Relaxed point defects in SnHfO4 (P2/m)

Each is one defect in a periodic cell, named by the atoms that it adds and removes. Nearby atoms may have rearranged, and its site needn't be the most stable one. Unless it was free, the lattice is the bulk crystal's, which may come from another functional.

O in place of one Hf atom (Hf29O121Sn30, charge -2), loosely relaxed in r2SCAN:
180
Lattice="0.0164 0 -9.6037 0 -9.6301 0 -23.9957 0 -0.001" pbc="T T T"
Hf -14.428 -6.471 -9.554
Hf -9.571 -6.422 -9.598
Sn -19.178 -3.223 -9.576
Hf -9.569 -3.211 -9.602
Hf -9.572 -0.001 -9.599
Hf -14.463 -9.588 -9.546
O -20.27 -1.643 -8.766
O -20.233 -8.053 -8.726
O -15.257 -8.017 -8.726
O -5.665 -8.026 -8.674
O -0.931 -8.027 -8.7
O -20.207 -4.833 -8.709
O -15.348 -4.82 -8.682
O -5.664 -4.816 -8.673
O -0.935 -4.819 -8.699
O -5.665 -1.605 -8.674
O -0.932 -1.602 -8.701
O -10.469 -8.027 -8.644
O -10.454 -4.815 -8.638
O -15.268 -1.636 -8.649
O -10.463 -1.608 -8.644
O -17.829 -0.316 -8.31
O -22.574 -9.625 -8.112
O -22.564 -6.42 -8.124
O -12.877 -6.403 -8.143
O -8.05 -6.422 -8.136
O -3.3 -6.421 -8.13
O -17.763 -3.258 -8.129
O -22.585 -3.219 -8.113
O -12.887 -3.223 -8.142
O -8.047 -3.21 -8.138
O -3.297 -3.21 -8.132
O -12.882 -0.011 -8.149
O -8.051 -0.001 -8.136
O -3.299 -0.001 -8.131
O -18.008 -6.448 -7.867
O -17.734 -7.728 -7.274
Sn -21.608 -8.021 -7.208
Hf -12.007 -8.027 -7.198
Hf -7.156 -8.026 -7.195
Sn -2.369 -8.027 -7.212
Sn -21.614 -4.808 -7.211
Hf -11.975 -4.817 -7.176
Hf -7.158 -4.816 -7.197
Sn -2.368 -4.815 -7.211
Sn -21.609 -1.607 -7.231
Hf -11.993 -1.607 -7.191
Hf -7.157 -1.606 -7.196
Sn -2.366 -1.604 -7.211
Hf -16.795 -1.501 -7.233
Hf -16.709 -4.799 -7.121
O -20.686 -9.629 -6.295
O -11.021 -9.626 -6.264
O -1.434 -9.628 -6.29
O -20.717 -6.402 -6.266
O -11.014 -6.433 -6.259
O -6.193 -6.42 -6.268
O -1.434 -6.421 -6.292
O -20.702 -3.201 -6.282
O -10.998 -3.204 -6.271
O -6.193 -3.211 -6.267
O -1.435 -3.21 -6.289
O -6.192 -0.001 -6.269
O -15.867 -3.212 -6.218
O -15.836 -0.189 -6.15
O -15.8 -6.183 -6.133
O -18.379 -7.886 -5.88
O -23.062 -8.024 -5.731
O -13.43 -8.023 -5.729
O -8.605 -8.027 -5.733
O -3.8 -8.025 -5.73
O -23.071 -4.811 -5.733
O -18.326 -4.766 -5.73
O -13.376 -4.792 -5.691
O -8.608 -4.817 -5.734
O -3.799 -4.816 -5.729
O -23.063 -1.603 -5.741
O -18.324 -1.598 -5.745
O -13.392 -1.621 -5.704
O -8.606 -1.604 -5.732
O -3.799 -1.605 -5.73
Sn -19.212 -0.004 -4.851
Hf -14.455 -9.626 -4.843
Hf -14.419 -6.425 -4.816
Hf -9.576 -6.422 -4.794
Sn -4.751 -6.42 -4.809
Sn 0.004 -6.418 -4.813
Sn -19.238 -6.332 -4.793
Sn -19.224 -3.18 -4.809
Hf -14.387 -3.204 -4.786
Hf -9.576 -3.21 -4.791
Sn -4.75 -3.211 -4.81
Sn 0.01 -3.206 -4.81
Sn -23.985 -0.003 -4.813
Hf -9.581 -0.002 -4.797
Sn -4.751 -0.001 -4.811
O -20.125 -8.011 -3.938
O -5.673 -8.026 -3.87
O -0.927 -8.026 -3.889
O -20.202 -4.773 -3.878
O -5.671 -4.815 -3.869
O -0.929 -4.814 -3.885
O -20.177 -1.586 -3.885
O -5.672 -1.605 -3.87
O -0.935 -1.603 -3.892
O -15.301 -8.02 -3.808
O -10.458 -8.027 -3.844
O -15.255 -4.789 -3.754
O -10.463 -4.815 -3.845
O -15.272 -1.63 -3.777
O -10.464 -1.607 -3.845
O -17.753 -9.598 -3.408
O -17.765 -6.41 -3.357
O -17.756 -3.235 -3.358
O -22.544 -6.422 -3.347
O -12.859 -6.417 -3.336
O -8.057 -6.42 -3.337
O -3.302 -6.421 -3.333
O -22.564 -3.2 -3.321
O -12.862 -3.211 -3.343
O -8.055 -3.211 -3.337
O -3.303 -3.21 -3.331
O -22.542 -0.006 -3.34
O -12.866 -0.003 -3.344
O -8.059 -0.002 -3.337
O -3.304 0.001 -3.331
Sn -21.608 -8.031 -2.442
Hf -16.805 -8.019 -2.399
Hf -12.011 -8.03 -2.401
Hf -7.166 -8.026 -2.395
Sn -2.374 -8.026 -2.409
Sn -21.629 -4.805 -2.404
Hf -16.791 -4.813 -2.396
Hf -12.003 -4.822 -2.381
Hf -7.163 -4.816 -2.392
Sn -2.375 -4.816 -2.408
Sn -21.587 -1.614 -2.391
Hf -16.827 -1.608 -2.424
Hf -12.015 -1.594 -2.388
Hf -7.164 -1.605 -2.394
Sn -2.375 -1.604 -2.409
O -20.687 -9.614 -1.51
O -20.702 -6.428 -1.519
O -15.906 -6.423 -1.466
O -6.201 -6.422 -1.467
O -1.441 -6.421 -1.491
O -20.687 -3.236 -1.475
O -6.201 -3.21 -1.466
O -1.441 -3.209 -1.49
O -15.947 -0.013 -1.457
O -6.201 0 -1.468
O -1.439 0 -1.492
O -11.019 -6.42 -1.445
O -15.941 -3.194 -1.433
O -11.02 -3.209 -1.447
O -11.017 -0.003 -1.45
O -18.396 -1.656 -1.068
O -13.445 -8.037 -0.961
O -13.459 -4.806 -0.951
O -13.466 -1.618 -0.955
O -23.067 -8.024 -0.948
O -18.328 -8.011 -0.942
O -8.614 -8.026 -0.926
O -3.807 -8.026 -0.929
O -18.283 -4.882 -0.878
O -23.081 -4.819 -0.936
O -8.614 -4.817 -0.93
O -3.808 -4.816 -0.929
O -23.065 -1.605 -0.933
O -8.613 -1.605 -0.927
O -3.809 -1.606 -0.93
Sn -23.991 -9.628 -0.014
Sn -19.3 -6.457 -0.012
Sn -4.76 -6.421 -0.008
Sn -0.003 -6.424 -0.008
Hf -14.396 -3.21 -0.014
Sn -4.759 -3.211 -0.007
Sn -0.006 -3.21 -0.007
Sn -19.238 -0.034 -0.029
Sn -4.76 -0.001 -0.009

O in place of one Hf atom (Hf29O121Sn30, charge -1, atomic moments summing to 0.9 μB), loosely relaxed in r2SCAN:
180
Lattice="0.0164 0 -9.6037 0 -9.6301 0 -23.9957 0 -0.001" pbc="T T T"
Hf -14.446 -9.58 -9.555
Hf -9.566 -9.628 -9.601
Hf -14.428 -6.466 -9.554
Hf -9.566 -6.419 -9.601
Sn -19.176 -3.232 -9.573
O -20.213 -8.045 -8.714
O -15.277 -8.017 -8.741
O -5.67 -8.026 -8.674
O -0.922 -8.03 -8.692
O -20.16 -4.862 -8.68
O -15.369 -4.816 -8.687
O -5.67 -4.816 -8.673
O -0.926 -4.821 -8.693
O -20.235 -1.635 -8.747
O -15.313 -1.617 -8.668
O -5.67 -1.605 -8.674
O -0.921 -1.606 -8.691
O -10.478 -8.023 -8.649
O -10.465 -4.812 -8.645
O -10.471 -1.605 -8.649
O -17.871 -0.176 -8.221
O -8.059 -9.629 -8.136
O -22.548 -6.424 -8.129
O -12.892 -6.401 -8.141
O -8.058 -6.42 -8.136
O -3.299 -6.423 -8.136
O -22.555 -3.226 -8.13
O -17.764 -3.224 -8.118
O -12.908 -3.215 -8.137
O -8.055 -3.209 -8.138
O -3.296 -3.211 -8.137
O -22.553 0 -8.12
O -12.894 -0.007 -8.148
O -3.299 -0.002 -8.137
O -17.954 -6.556 -7.842
Sn -21.615 -8.026 -7.204
Hf -11.997 -8.023 -7.204
Hf -7.157 -8.024 -7.195
Sn -2.377 -8.029 -7.214
O -17.59 -7.752 -7.187
Sn -21.612 -4.817 -7.207
Hf -11.971 -4.812 -7.186
Hf -7.158 -4.814 -7.196
Sn -2.375 -4.817 -7.213
Sn -21.609 -1.613 -7.226
Hf -11.983 -1.601 -7.196
Hf -7.157 -1.604 -7.196
Sn -2.373 -1.606 -7.213
Hf -16.778 -1.496 -7.213
Hf -16.696 -4.77 -7.114
O -11.03 -9.622 -6.264
O -6.201 -9.629 -6.266
O -20.695 -6.416 -6.268
O -11.027 -6.427 -6.261
O -6.202 -6.419 -6.266
O -1.435 -6.424 -6.297
O -20.687 -3.208 -6.289
O -11.011 -3.201 -6.27
O -6.202 -3.21 -6.265
O -1.434 -3.212 -6.294
O -20.662 0 -6.296
O -1.434 0 -6.295
O -15.866 -3.192 -6.225
O -15.849 -0.173 -6.152
O -15.806 -6.184 -6.144
O -18.34 -7.909 -5.925
O -23.056 -8.03 -5.728
O -13.438 -8.021 -5.733
O -8.617 -8.023 -5.736
O -3.805 -8.026 -5.731
O -23.061 -4.816 -5.73
O -18.323 -4.783 -5.741
O -13.388 -4.788 -5.699
O -8.62 -4.814 -5.737
O -3.804 -4.816 -5.731
O -23.055 -1.607 -5.74
O -18.316 -1.606 -5.737
O -13.403 -1.612 -5.71
O -8.618 -1.602 -5.736
O -3.804 -1.606 -5.732
Hf -14.429 -9.619 -4.833
Hf -9.579 -9.628 -4.798
Hf -14.407 -6.418 -4.822
Hf -9.577 -6.418 -4.795
Sn -4.755 -6.42 -4.81
Sn -0.006 -6.421 -4.817
Sn -19.248 -6.33 -4.784
Sn -19.221 -3.196 -4.811
Hf -14.362 -3.199 -4.778
Hf -9.577 -3.207 -4.791
Sn -4.754 -3.211 -4.81
Sn 0.003 -3.21 -4.813
Sn -19.232 -0.049 -4.813
Sn -4.754 -0.001 -4.811
Sn 0.001 -0.008 -4.816
O -20.111 -8.021 -3.962
O -5.677 -8.026 -3.871
O -0.923 -8.03 -3.885
O -20.203 -4.776 -3.876
O -5.676 -4.815 -3.87
O -0.926 -4.817 -3.884
O -20.183 -1.616 -3.874
O -5.676 -1.606 -3.871
O -0.93 -1.607 -3.89
O -15.309 -8.017 -3.827
O -10.471 -8.024 -3.848
O -15.268 -4.785 -3.772
O -10.476 -4.812 -3.846
O -15.282 -1.623 -3.792
O -10.476 -1.603 -3.847
O -17.76 -9.605 -3.4
O -22.538 -6.424 -3.359
O -17.769 -6.418 -3.37
O -22.533 -0.014 -3.353
O -12.873 -6.411 -3.335
O -8.066 -6.419 -3.338
O -3.301 -6.422 -3.336
O -22.565 -3.205 -3.319
O -17.771 -3.231 -3.344
O -12.872 -3.204 -3.338
O -8.064 -3.209 -3.338
O -3.302 -3.212 -3.333
O -12.882 0 -3.339
O -8.067 0.001 -3.338
O -3.303 -0.002 -3.334
Sn -21.627 -8.035 -2.456
Hf -16.791 -8.021 -2.406
Hf -12.006 -8.023 -2.402
Hf -7.166 -8.025 -2.398
Sn -2.38 -8.028 -2.409
Sn -21.638 -4.806 -2.407
Hf -16.781 -4.814 -2.406
Hf -12 -4.819 -2.377
Hf -7.164 -4.815 -2.396
Sn -2.38 -4.817 -2.408
Sn -21.603 -1.624 -2.388
Hf -16.809 -1.611 -2.425
Hf -12.004 -1.589 -2.38
Hf -7.164 -1.604 -2.397
Sn -2.38 -1.606 -2.409
O -20.68 -9.615 -1.531
O -6.211 -9.629 -1.468
O -20.696 -6.436 -1.545
O -15.908 -6.423 -1.478
O -6.211 -6.42 -1.467
O -1.439 -6.424 -1.492
O -20.673 -3.24 -1.469
O -6.211 -3.209 -1.466
O -1.437 -3.211 -1.491
O -15.938 -0.009 -1.471
O -1.436 -0.002 -1.492
O -11.028 -9.627 -1.448
O -11.029 -6.417 -1.445
O -15.938 -3.201 -1.443
O -11.03 -3.205 -1.444
O -13.449 -8.026 -0.961
O -18.346 -1.633 -0.996
O -13.474 -1.617 -0.952
O -23.059 -8.028 -0.944
O -18.32 -8.018 -0.94
O -8.623 -8.023 -0.931
O -3.813 -8.026 -0.93
O -18.266 -4.893 -0.861
O -23.07 -4.824 -0.929
O -13.471 -4.799 -0.949
O -8.624 -4.814 -0.934
O -3.814 -4.816 -0.93
O -23.058 -1.607 -0.925
O -8.622 -1.601 -0.932
O -3.814 -1.606 -0.931
Sn -19.312 -6.466 -0.048
Sn -4.766 -6.421 -0.009
Sn -0.008 -6.428 -0.007
Hf -14.394 -3.206 -0.012
Hf -9.579 -3.208 0
Sn -4.765 -3.211 -0.009
Sn -0.009 -3.214 -0.004
Sn -19.262 -0.025 -0.043
Sn -4.765 -0.001 -0.011
Sn -0.002 -0.001 -0.009

O in place of one Sn atom (Hf30O121Sn29, charge -2), loosely relaxed in r2SCAN:
180
Lattice="0.0164 0 -9.6037 0 -9.6301 0 -23.9957 0 -0.001" pbc="T T T"
Sn 0.007 -6.418 -9.6
Sn -19.198 -3.164 -9.58
Sn 0.015 -3.219 -9.581
Sn 0.013 0.001 -9.595
O -20.098 -9.296 -9.536
O -20.407 -8.027 -8.944
O -15.295 -8.007 -8.674
O -10.471 -8.028 -8.656
O -5.677 -8.03 -8.676
O -0.943 -8.028 -8.683
O -20.156 -4.873 -8.702
O -15.299 -4.826 -8.671
O -10.468 -4.816 -8.655
O -5.675 -4.818 -8.675
O -0.963 -4.83 -8.696
O -15.304 -1.617 -8.669
O -10.471 -1.607 -8.656
O -5.676 -1.61 -8.676
O -0.948 -1.608 -8.694
O -20.208 -1.855 -8.548
O -12.876 -6.421 -8.165
O -12.885 -3.211 -8.16
O -12.893 -0.001 -8.158
O -17.685 -9.619 -8.088
O -22.58 -6.447 -8.096
O -17.773 -6.418 -8.124
O -8.059 -6.423 -8.139
O -3.316 -6.428 -8.117
O -17.703 -3.253 -8.147
O -8.06 -3.213 -8.138
O -3.312 -3.212 -8.115
O -22.602 -0.029 -8.08
O -8.06 -0.003 -8.138
O -3.31 -0.007 -8.117
O -22.634 -3.269 -8.047
Hf -16.857 -8.078 -7.265
Hf -16.898 -1.562 -7.277
Sn -21.67 -8.069 -7.177
Hf -12.001 -8.028 -7.202
Hf -7.153 -8.029 -7.2
Sn -2.373 -8.035 -7.2
Sn -21.574 -4.844 -7.216
Hf -16.794 -4.818 -7.192
Hf -11.999 -4.815 -7.201
Hf -7.153 -4.818 -7.2
Sn -2.373 -4.82 -7.202
Sn -21.58 -1.653 -7.198
Hf -12.003 -1.605 -7.202
Hf -7.153 -1.608 -7.199
Sn -2.361 -1.609 -7.196
O -20.706 -9.626 -6.26
O -20.658 -6.484 -6.324
O -15.866 -6.42 -6.265
O -11.022 -6.421 -6.266
O -6.203 -6.423 -6.264
O -1.454 -6.43 -6.273
O -15.875 -3.216 -6.261
O -11.02 -3.21 -6.269
O -6.203 -3.213 -6.264
O -1.437 -3.217 -6.277
O -15.857 -0.012 -6.252
O -11.019 -0.001 -6.271
O -6.202 -0.003 -6.265
O -1.439 -0.003 -6.264
O -20.763 -3.271 -6.152
O -18.324 -4.815 -5.773
O -13.434 -4.813 -5.755
O -18.342 -1.614 -5.751
O -23.076 -8.035 -5.684
O -18.305 -8.03 -5.746
O -13.431 -8.028 -5.75
O -8.616 -8.027 -5.738
O -3.812 -8.031 -5.725
O -23.062 -4.851 -5.725
O -8.616 -4.817 -5.739
O -3.811 -4.818 -5.725
O -23.054 -1.599 -5.713
O -13.429 -1.604 -5.746
O -8.615 -1.607 -5.737
O -3.807 -1.61 -5.724
Sn -19.219 -9.626 -4.801
Sn -19.2 -6.422 -4.811
Hf -14.425 -6.429 -4.82
Hf -9.575 -6.423 -4.807
Sn -4.751 -6.424 -4.805
Sn -0.017 -6.417 -4.796
Sn -23.956 -3.221 -4.82
Sn -19.222 -3.216 -4.787
Hf -14.437 -3.195 -4.815
Hf -9.577 -3.211 -4.806
Sn -4.75 -3.214 -4.804
Sn -23.976 -0.018 -4.774
Hf -14.446 -0.006 -4.795
Hf -9.578 -0.003 -4.805
Sn -4.75 -0.005 -4.804
O -20.173 -8.014 -3.867
O -15.28 -8.017 -3.861
O -10.475 -8.026 -3.855
O -5.681 -8.029 -3.87
O -0.925 -8.039 -3.861
O -20.16 -4.833 -3.867
O -15.283 -4.815 -3.868
O -10.472 -4.817 -3.854
O -5.683 -4.819 -3.87
O -0.945 -4.806 -3.886
O -15.287 -1.61 -3.857
O -10.477 -1.607 -3.855
O -5.684 -1.609 -3.872
O -0.922 -1.616 -3.872
O -20.15 -1.579 -3.808
O -17.734 -9.62 -3.387
O -17.689 -6.389 -3.431
O -12.882 -6.419 -3.356
O -17.695 -3.233 -3.432
O -12.883 -3.213 -3.356
O -12.88 -0.001 -3.355
O -22.504 -9.622 -3.266
O -22.586 -6.383 -3.323
O -8.068 -6.423 -3.339
O -3.308 -6.424 -3.327
O -22.556 -3.187 -3.313
O -8.068 -3.213 -3.338
O -3.316 -3.211 -3.317
O -8.07 -0.003 -3.337
O -3.31 -0.006 -3.321
Hf -16.856 -8.023 -2.376
Hf -12.001 -8.028 -2.409
Hf -7.165 -8.028 -2.396
Sn -2.378 -8.03 -2.397
Sn -21.63 -7.944 -2.412
Sn -21.612 -4.785 -2.402
Hf -16.809 -4.806 -2.425
Hf -11.998 -4.814 -2.411
Hf -7.164 -4.817 -2.395
Sn -2.372 -4.814 -2.4
Hf -16.894 -1.599 -2.351
Hf -12.007 -1.606 -2.407
Hf -7.164 -1.608 -2.395
Sn -2.369 -1.61 -2.398
Sn -21.588 -1.605 -2.339
O -15.862 -9.627 -1.481
O -20.712 -6.373 -1.49
O -15.804 -6.388 -1.522
O -11.029 -6.423 -1.463
O -6.212 -6.423 -1.463
O -1.457 -6.422 -1.479
O -20.714 -3.211 -1.462
O -15.815 -3.225 -1.517
O -11.026 -3.208 -1.465
O -6.212 -3.213 -1.463
O -1.449 -3.211 -1.469
O -11.026 -0.002 -1.465
O -6.212 -0.002 -1.464
O -1.448 -0.004 -1.475
O -20.752 -9.48 -1.329
O -18.196 -7.788 -1.039
O -18.278 -4.773 -0.97
O -18.242 -1.81 -1.034
O -23.104 -8.012 -0.936
O -13.441 -8.037 -0.943
O -8.625 -8.026 -0.935
O -3.819 -8.03 -0.925
O -23.088 -4.813 -0.924
O -13.421 -4.809 -0.932
O -8.626 -4.817 -0.936
O -3.82 -4.819 -0.928
O -23.07 -1.605 -0.903
O -13.444 -1.6 -0.937
O -8.624 -1.607 -0.934
O -3.818 -1.608 -0.927
Sn -19.157 -6.396 -0.071
Hf -14.41 -6.42 -0.03
Hf -9.589 -6.423 0
Sn -4.76 -6.423 -0.004
Hf -14.428 -3.211 -0.019
Hf -9.588 -3.212 0
Sn -4.756 -3.213 -0.005
Hf -14.444 -0.003 -0.01
Hf -9.589 -0.002 -0.001
Sn -4.759 -0.006 -0.005

O in place of one Sn atom (Hf30O121Sn29, charge -4), loosely relaxed in r2SCAN:
180
Lattice="0.0164 0 -9.6037 0 -9.6301 0 -23.9957 0 -0.001" pbc="T T T"
Sn -19.24 -6.48 -9.566
Hf -9.584 -6.425 -9.6
Sn -0.016 -6.391 -9.572
Sn -23.971 -3.192 -9.596
Sn -19.244 -3.159 -9.559
Hf -9.585 -3.211 -9.599
Hf -14.464 -0.007 -9.591
Hf -9.584 -0.002 -9.603
O -10.47 -8.03 -8.65
O -5.687 -8.021 -8.683
O -0.962 -8.022 -8.674
O -15.249 -4.814 -8.653
O -5.686 -4.812 -8.68
O -0.982 -4.79 -8.687
O -15.262 -1.65 -8.658
O -5.691 -1.6 -8.684
O -0.941 -1.576 -8.703
O -15.272 -8.012 -8.643
O -20.15 -4.821 -8.638
O -10.464 -4.82 -8.647
O -10.466 -1.605 -8.648
O -20.146 -1.732 -8.546
O -19.984 -7.815 -8.332
O -17.643 -6.372 -8.183
O -12.867 -6.427 -8.161
O -12.853 -3.216 -8.17
O -17.58 -0.018 -8.182
O -12.885 -0.007 -8.154
O -22.591 -9.613 -8.062
O -8.063 -9.628 -8.136
O -3.335 -9.627 -8.11
O -22.59 -6.415 -8.099
O -8.062 -6.421 -8.136
O -3.33 -6.415 -8.116
O -17.707 -3.269 -8.116
O -22.612 -3.231 -8.081
O -8.063 -3.21 -8.136
O -3.33 -3.197 -8.118
Hf -16.942 -8.073 -7.285
Hf -16.897 -1.577 -7.286
Sn -21.543 -8.025 -7.194
Hf -12.023 -8.032 -7.194
Hf -7.153 -8.026 -7.2
Sn -2.362 -8.026 -7.199
Sn -21.591 -4.826 -7.202
Hf -16.784 -4.827 -7.195
Hf -12.02 -4.822 -7.192
Hf -7.156 -4.815 -7.202
Sn -2.377 -4.806 -7.198
Sn -21.555 -1.612 -7.213
Hf -12.02 -1.608 -7.193
Hf -7.156 -1.602 -7.201
Sn -2.352 -1.593 -7.212
O -15.86 -6.447 -6.255
O -11.016 -6.426 -6.267
O -6.21 -6.418 -6.262
O -1.483 -6.413 -6.261
O -15.845 -3.211 -6.257
O -11.018 -3.215 -6.264
O -6.212 -3.208 -6.264
O -1.482 -3.2 -6.263
O -11.015 -0.004 -6.268
O -6.207 0.001 -6.264
O -1.47 -9.628 -6.248
O -20.759 -3.259 -6.176
O -20.765 -0.01 -6.152
O -15.869 -0.002 -6.247
O -20.816 -6.383 -6.09
O -18.31 -4.851 -5.778
O -23.134 -4.811 -5.769
O -23.089 -1.612 -5.751
O -18.304 -1.611 -5.765
O -23.094 -8.02 -5.746
O -18.326 -8.047 -5.729
O -13.423 -8.03 -5.737
O -8.614 -8.028 -5.735
O -3.831 -8.021 -5.738
O -13.431 -4.826 -5.741
O -8.616 -4.817 -5.738
O -3.834 -4.81 -5.735
O -13.426 -1.616 -5.741
O -8.616 -1.605 -5.736
O -3.826 -1.601 -5.74
Sn -4.742 -9.628 -4.806
Sn -23.976 -6.416 -4.821
Sn -19.229 -6.434 -4.782
Hf -14.473 -6.438 -4.796
Hf -9.584 -6.425 -4.806
Sn -4.752 -6.418 -4.803
Sn -23.978 -3.209 -4.819
Sn -19.199 -3.242 -4.826
Hf -14.461 -3.22 -4.793
Hf -9.583 -3.211 -4.808
Sn -4.752 -3.203 -4.808
Sn -23.94 0 -4.81
Sn -19.243 -0.032 -4.764
Hf -14.469 -0.006 -4.814
Hf -9.589 -0.001 -4.803
O -10.474 -8.026 -3.852
O -5.696 -8.026 -3.876
O -0.93 -8.023 -3.881
O -15.292 -4.83 -3.853
O -10.464 -4.819 -3.851
O -5.693 -4.81 -3.872
O -0.957 -4.812 -3.891
O -20.164 -1.685 -3.928
O -10.471 -1.61 -3.852
O -5.695 -1.6 -3.875
O -0.931 -1.599 -3.884
O -20.139 -8.034 -3.802
O -15.273 -8.038 -3.838
O -20.104 -4.824 -3.808
O -15.256 -1.613 -3.838
O -17.672 -6.406 -3.44
O -12.875 -6.423 -3.353
O -17.664 -3.248 -3.448
O -12.87 -3.221 -3.352
O -17.722 -0.033 -3.382
O -12.867 -0.005 -3.364
O -3.318 -9.621 -3.317
O -22.559 -6.397 -3.345
O -8.071 -6.42 -3.337
O -3.325 -6.42 -3.326
O -22.569 -3.232 -3.332
O -8.071 -3.21 -3.338
O -3.326 -3.195 -3.323
O -22.523 -0.006 -3.309
O -8.076 0.001 -3.334
Sn -21.633 -7.977 -2.383
Hf -16.911 -8.042 -2.354
Hf -12.027 -8.034 -2.405
Hf -7.169 -8.025 -2.395
Sn -2.345 -8.018 -2.393
Sn -21.605 -4.818 -2.384
Hf -16.892 -4.826 -2.362
Hf -12.004 -4.824 -2.408
Hf -7.17 -4.814 -2.394
Sn -2.375 -4.802 -2.409
Sn -21.586 -1.659 -2.408
Hf -16.865 -1.629 -2.356
Hf -12.021 -1.605 -2.409
Hf -7.17 -1.604 -2.395
Sn -2.355 -1.593 -2.4
O -20.204 -0.451 -1.641
O -6.221 -9.629 -1.464
O -1.469 -9.629 -1.455
O -15.811 -6.406 -1.508
O -11.017 -6.433 -1.468
O -6.221 -6.418 -1.463
O -15.754 -3.277 -1.543
O -11.023 -3.209 -1.463
O -6.224 -3.207 -1.462
O -1.48 -3.2 -1.462
O -15.864 -0.005 -1.465
O -11.019 -0.004 -1.468
O -20.769 -6.378 -1.416
O -1.524 -6.39 -1.441
O -20.752 -3.267 -1.43
O -23.27 -7.938 -1.018
O -18.23 -7.777 -1.042
O -18.085 -1.959 -0.978
O -23.104 -1.605 -0.96
O -21.108 -9.17 -0.885
O -13.438 -8.047 -0.932
O -8.622 -8.027 -0.929
O -3.835 -8.023 -0.94
O -23.146 -4.803 -0.948
O -18.324 -4.83 -0.936
O -13.392 -4.837 -0.921
O -8.628 -4.816 -0.931
O -3.848 -4.803 -0.945
O -13.431 -1.59 -0.938
O -8.625 -1.607 -0.93
O -3.837 -1.599 -0.94
Sn -23.923 -9.598 -0.012
Sn -4.756 -9.626 -0.011
Hf -14.441 -6.433 -0.022
Sn -4.753 -6.416 -0.013
Hf -14.412 -3.221 -0.038
Sn -4.76 -3.203 -0.01
